Relaxed crystal structures

BaCaSn2 (Cmcm), relaxed in r2SCAN:
{"group": "Cmcm", "cell": {"a": 5.262, "b": 13.88, "c": 7.507}, "sites": [["Ba", "4c", 0, 0.0578, 0.25], ["Ca", "4c", 0, 0.7827, 0.25], ["Sn", "8f", 0, 0.3939, 0.0558]]}

CaCuCd2 (Cmcm), relaxed in r2SCAN:
{"group": "Cmcm", "cell": {"a": 4.187, "b": 10.175, "c": 7.998}, "sites": [["Ca", "4c", 0, 0.0594, 0.25], ["Cu", "4c", 0, 0.7716, 0.25], ["Cd", "8f", 0, 0.3531, 0.0555]]}
